Relaxed structures: MgZnSeTe

Biaxial strain was applied to MgZnSeTe in the (0001) plane. Positive strain is tensile. Indices refer to the conventional cell of the ordered crystal (R3m). The atoms and the rest of the lattice relaxed, so that the only stress is the imposed one.

MgZnSeTe (R3m), -1.6% biaxial strain in the (0001) plane, relaxed in r2SCAN (VASP):
{"group": "R3m", "cell": {"a": 4.207, "c": 21.127}, "sites": [["Mg", "3a", 0, 0, 0.0008], ["Se", "3a", 0, 0, 0.629], ["Te", "3a", 0, 0, 0.1337], ["Zn", "3a", 0, 0, 0.5125]]}

MgZnSeTe (R3m), -1.6% biaxial strain in the (0001) plane, relaxed in PBEsol (Quantum ESPRESSO):
{"group": "R3m", "cell": {"a": 4.192, "c": 21.044}, "sites": [["Mg", "3a", 0, 0, 0.001], ["Se", "3a", 0, 0, 0.6285], ["Te", "3a", 0, 0, 0.1339], ["Zn", "3a", 0, 0, 0.5125]]}

MgZnSeTe (R3m), -0.8% biaxial strain in the (0001) plane, relaxed in r2SCAN (VASP):
{"group": "R3m", "cell": {"a": 4.241, "c": 21.013}, "sites": [["Mg", "3a", 0, 0, 0.9997], ["Se", "3a", 0, 0, 0.3705], ["Te", "3a", 0, 0, 0.866], ["Zn", "3a", 0, 0, 0.4878]]}

MgZnSeTe (R3m), -0.8% biaxial strain in the (0001) plane, relaxed in PBEsol (Quantum ESPRESSO):
{"group": "R3m", "cell": {"a": 4.226, "c": 20.913}, "sites": [["Mg", "3a", 0, 0, 0.9995], ["Se", "3a", 0, 0, 0.3709], ["Te", "3a", 0, 0, 0.8657], ["Zn", "3a", 0, 0, 0.4878]]}

MgZnSeTe (R3m), +0.8% biaxial strain in the (0001) plane, relaxed in r2SCAN (VASP):
{"group": "R3m", "cell": {"a": 4.309, "c": 20.784}, "sites": [["Mg", "3a", 0, 0, 0.9994], ["Se", "3a", 0, 0, 0.6304], ["Te", "3a", 0, 0, 0.1347], ["Zn", "3a", 0, 0, 0.5115]]}

MgZnSeTe (R3m), +0.8% biaxial strain in the (0001) plane, relaxed in PBEsol (Quantum ESPRESSO):
{"group": "R3m", "cell": {"a": 4.294, "c": 20.656}, "sites": [["Mg", "3a", 0, 0, 0.9994], ["Se", "3a", 0, 0, 0.6301], ["Te", "3a", 0, 0, 0.135], ["Zn", "3a", 0, 0, 0.5115]]}

MgZnSeTe (R3m), +1.6% biaxial strain in the (0001) plane, relaxed in r2SCAN (VASP):
{"group": "R3m", "cell": {"a": 4.343, "c": 20.667}, "sites": [["Mg", "3a", 0, 0, 0.001], ["Se", "3a", 0, 0, 0.3692], ["Te", "3a", 0, 0, 0.8649], ["Zn", "3a", 0, 0, 0.4889]]}

MgZnSeTe (R3m), +1.6% biaxial strain in the (0001) plane, relaxed in PBEsol (Quantum ESPRESSO):
{"group": "R3m", "cell": {"a": 4.328, "c": 20.532}, "sites": [["Mg", "3a", 0, 0, 0.0011], ["Se", "3a", 0, 0, 0.3694], ["Te", "3a", 0, 0, 0.8646], ["Zn", "3a", 0, 0, 0.4889]]}

MgZnSeTe (R3m), +1.6% biaxial strain in the (0001) plane, other dimensions held, relaxed in r2SCAN (VASP):
{"group": "R3m", "cell": {"a": 4.343, "c": 20.901}, "sites": [["Mg", "3a", 0, 0, 0.0007], ["Se", "3a", 0, 0, 0.3697], ["Te", "3a", 0, 0, 0.8651], ["Zn", "3a", 0, 0, 0.4885]]}

MgZnSeTe (R3m), +1.6% biaxial strain in the (0001) plane, other dimensions held, relaxed in PBEsol (Quantum ESPRESSO):
{"group": "R3m", "cell": {"a": 4.328, "c": 20.783}, "sites": [["Mg", "3a", 0, 0, 0.0006], ["Se", "3a", 0, 0, 0.37], ["Te", "3a", 0, 0, 0.8648], ["Zn", "3a", 0, 0, 0.4886]]}
